Relaxed crystal structures

RbMnZrF6 (F-43m), relaxed in r2SCAN+U:
{"group": "F-43m", "cell": {"a": 8.496}, "sites": [["Mn", "4a", 0, 0, 0], ["Zr", "4b", 0.5, 0.5, 0.5], ["Rb", "4c", 0.25, 0.25, 0.25], ["F", "24f", 0.2498, 0, 0]]}

HgMnZrF6 (F-43m), relaxed in r2SCAN+U:
{"group": "F-43m", "cell": {"a": 8.438}, "sites": [["Mn", "4a", 0, 0, 0], ["Zr", "4b", 0.5, 0.5, 0.5], ["Hg", "4c", 0.25, 0.25, 0.25], ["F", "24f", 0.2587, 0, 0]]}
